Relaxed crystal structures

HgO (P3121), relaxed in r2SCAN+D4:
{"group": "P3_121", "cell": {"a": 3.602, "c": 8.775}, "sites": [["Hg", "3a", 0.7643, 0, "1/3"], ["O", "3b", 0.4534, 0, "5/6"]]}

Hg3O2 (R32), relaxed in r2SCAN+D4:
{"group": "R32", "cell": {"a": 5.824, "c": 9.724}, "sites": [["Hg", "9d", 0.2684, 0, 0], ["O", "6c", 0, 0, 0.3075]]}

Hg2O (P3121), relaxed in r2SCAN+D4:
{"group": "P3_121", "cell": {"a": 3.566, "c": 15.656}, "sites": [["Hg", "6c", 0.5046, 0.7821, 0.4039], ["O", "3b", 0.6946, 0, "5/6"]]}

Hg3O (P3121), relaxed in r2SCAN+D4:
{"group": "P3_121", "cell": {"a": 3.562, "c": 22.382}, "sites": [["Hg", "6c", 0.2464, 0.5508, 0.4342], ["Hg", "3a", 0.4604, 0, "1/3"], ["O", "3b", 0.9553, 0, "5/6"]]}

Hg2O (Cm), relaxed in r2SCAN+D4:
{"group": "Cm", "cell": {"a": 6.206, "b": 3.451, "c": 5.382, "beta": 87.66}, "sites": [["Hg", "2a", 0.788, 0, 0.3115], ["Hg", "2a", 0.5927, 0, 0.7474], ["O", "2a", 0.0136, 0, 0.0101]]}

HgO (P63/mmc), relaxed in r2SCAN+D4:
{"group": "P6_3/mmc", "cell": {"a": 3.861, "c": 5.192}, "sites": [["Hg", "2c", "1/3", "2/3", 0.25], ["O", "2d", "1/3", "2/3", 0.75]]}

Hg3O2 (Cc), relaxed in r2SCAN+D4:
{"group": "Cc", "cell": {"a": 3.512, "b": 6.253, "c": 16.959, "beta": 98.52}, "sites": [["Hg", "4a", 0.7229, 0.0918, 0.0895], ["Hg", "4a", 0.4959, 0.2024, 0.2218], ["Hg", "4a", 0.6461, 0.1715, 0.412], ["O", "4a", 0.0226, 0.945, 0.0043], ["O", "4a", 0.2655, 0.2947, 0.3224]]}

HgO (P41), relaxed in r2SCAN+D4:
{"group": "P4_1", "cell": {"a": 3.427, "c": 11.612}, "sites": [["Hg", "4a", 0.2491, 0.2714, 0.125], ["O", "4a", 0.5734, 0.0236, 0.0001]]}

Hg3O(NO3)N (P3m1), relaxed in r2SCAN+D4:
{"group": "P3m1", "cell": {"a": 6.736, "c": 3.486}, "sites": [["Hg", "3d", 0.496, 0.504, 0], ["N", "1a", 0, 0, 0.495], ["N", "1b", "1/3", "2/3", 0.2143], ["O", "1c", "2/3", "1/3", 0.8329], ["O", "3d", 0.8925, 0.1075, 0.4957]]}
